Relaxed surfaces of ZnNi6O8 (Fm-3m)

Miller indices refer to the conventional cell with roughly a = 8.8 Å. A slab's termination, or an adsorbate's site, needn't be the most stable one. Unless it was free, the lattice is the bulk crystal's, which may come from another functional.

A (111) slab (12 Ni, 16 O and 2 Zn atoms, net moment 3.5 μB), relaxed in RPBE with the first 15 atoms held:
30
Lattice="6.3665 0 0 -3.1833 5.5136 0 0 0 22.898" pbc="T T F"
O 0 0 9.947
Ni 0 1.838 10.328
Ni -1.592 4.595 10.328
Ni 1.592 4.595 10.328
O 0 3.676 10.71
O 0 1.585 12.188
O -1.811 4.721 12.188
O 1.811 4.721 12.188
Ni 1.592 0.919 12.927
Ni 4.775 0.919 12.927
Zn 0 3.676 12.927
Ni 3.183 3.676 12.927
O 3.183 0.253 13.667
O 1.811 2.63 13.667
O 4.556 2.63 13.667
O 1.811 1.045 7.137
O 4.556 1.045 7.137
O 3.183 3.423 7.137
Ni 3.183 0.028 7.726
Ni 1.615 2.743 7.726
Ni 4.751 2.743 7.726
Zn 0 0 7.768
O 0 2.112 8.465
O -1.355 4.458 8.465
O 1.355 4.458 8.465
Ni 3.183 0.046 15.511
Ni 1.632 2.734 15.511
Ni 4.735 2.734 15.511
O 0 3.676 15.66
O 3.183 1.838 15.943

A (111) slab with OH added as an adsorbate (1 H, 12 Ni, 17 O and 2 Zn atoms, net moment 2.1 μB), relaxed in RPBE with the first 15 atoms held:
32
Lattice="6.3665 0 0 -3.1833 5.5136 0 0 0 22.898" pbc="T T F"
O 1.811 1.045 5.887
O 4.556 1.045 5.887
O 3.183 3.423 5.887
Zn 0 0 6.518
Ni 3.183 0.028 6.476
Ni 1.615 2.743 6.476
Ni 4.751 2.743 6.476
O 0 2.112 7.215
O -1.355 4.458 7.215
O 1.355 4.458 7.215
O 0 0 8.697
Ni 0 1.838 9.078
Ni -1.592 4.595 9.078
Ni 1.592 4.595 9.078
O 0 3.676 9.46
O -1.802 4.729 10.941
O 1.802 4.729 10.941
O 0 1.583 10.951
Zn 0 3.701 11.598
Ni 1.587 0.898 11.723
Ni 4.779 0.898 11.723
Ni 3.183 3.706 11.692
O 1.789 2.644 12.396
O 4.577 2.644 12.396
O 3.183 0.173 12.543
Ni 1.626 2.778 14.212
Ni 4.741 2.778 14.212
Ni 3.183 0.069 14.447
O 0 3.615 14.368
O 3.183 1.963 14.688
O 0 5.366 16.236
H 3.183 0.746 16.628

A (111) slab with O2H added as an adsorbate (1 H, 12 Ni, 18 O and 2 Zn atoms, net moment 4.5 μB), relaxed in RPBE with the first 15 atoms held:
33
Lattice="6.3665 0 0 -3.1833 5.5136 0 0 0 22.898" pbc="T T F"
O 1.811 1.045 5.887
O 4.556 1.045 5.887
O 3.183 3.423 5.887
Zn 0 0 6.518
Ni 3.183 0.028 6.476
Ni 1.615 2.743 6.476
Ni 4.751 2.743 6.476
O 0 2.112 7.215
O -1.355 4.458 7.215
O 1.355 4.458 7.215
O 0 0 8.697
Ni 0 1.838 9.078
Ni -1.592 4.595 9.078
Ni 1.592 4.595 9.078
O 0 3.676 9.46
O -1.804 4.728 10.942
O 1.803 4.728 10.942
O -0.001 1.581 10.95
Zn -0.001 3.696 11.591
Ni 1.579 0.895 11.728
Ni 4.785 0.894 11.728
Ni 3.182 3.703 11.697
O 1.787 2.642 12.397
O 4.575 2.641 12.397
O 3.182 0.173 12.536
Ni 1.617 2.776 14.213
Ni 4.748 2.775 14.213
Ni 3.181 0.046 14.426
O -0.001 3.612 14.363
O 3.181 1.944 14.716
O 0.009 5.262 16.232
H 3.175 1.608 16.454
O 3.185 0.845 17.102

A (111) slab with O2H added as an adsorbate (1 H, 12 Ni, 18 O and 2 Zn atoms, net moment 4.8 μB), relaxed in RPBE with the first 15 atoms held:
33
Lattice="6.3665 0 0 -3.1833 5.5136 0 0 0 22.898" pbc="T T F"
O 1.811 1.045 5.887
O 4.556 1.045 5.887
O 3.183 3.423 5.887
Zn 0 0 6.518
Ni 3.183 0.028 6.476
Ni 1.615 2.743 6.476
Ni 4.751 2.743 6.476
O 0 2.112 7.215
O -1.355 4.458 7.215
O 1.355 4.458 7.215
O 0 0 8.697
Ni 0 1.838 9.078
Ni -1.592 4.595 9.078
Ni 1.592 4.595 9.078
O 0 3.676 9.46
O -0.001 1.595 10.943
O -1.819 4.705 10.948
O 1.82 4.705 10.944
Zn 0.005 3.652 11.594
Ni 1.565 0.917 11.701
Ni 4.803 0.909 11.703
Ni 3.178 3.677 11.727
O 3.183 0.22 12.35
O 4.576 2.645 12.483
O 1.777 2.654 12.496
Ni -0.009 5.419 14.142
Ni 1.457 2.377 14.329
Ni 4.864 2.407 14.301
O -0.019 3.597 14.352
O 3.197 1.616 14.719
O 0.837 1.658 15.936
O -0.65 1.749 16.057
H -0.732 2.465 16.718

A (111) slab (12 Ni, 16 O and 2 Zn atoms, net moment 3.4 μB), relaxed in RPBE with the first 15 atoms held:
30
Lattice="6.3665 0 0 -3.1833 5.5136 0 0 0 22.898" pbc="T T F"
O 1.811 1.045 5.887
O 4.556 1.045 5.887
O 3.183 3.423 5.887
Zn 0 0 6.518
Ni 3.183 0.028 6.476
Ni 1.615 2.743 6.476
Ni 4.751 2.743 6.476
O 0 2.112 7.215
O -1.355 4.458 7.215
O 1.355 4.458 7.215
O 0 0 8.697
Ni 0 1.838 9.078
Ni -1.592 4.595 9.078
Ni 1.592 4.595 9.078
O 0 3.676 9.46
O 0 1.582 10.947
O -1.813 4.717 10.949
O 1.815 4.717 10.949
Zn 0.001 3.673 11.571
Ni 1.566 0.9 11.73
Ni 4.801 0.899 11.731
Ni 3.185 3.699 11.733
O 3.183 0.194 12.439
O 1.771 2.648 12.442
O 4.596 2.647 12.443
Ni 3.182 0.012 14.28
Ni 1.621 2.719 14.282
Ni 4.742 2.717 14.283
O -0.002 3.652 14.471
O 3.182 1.815 14.695
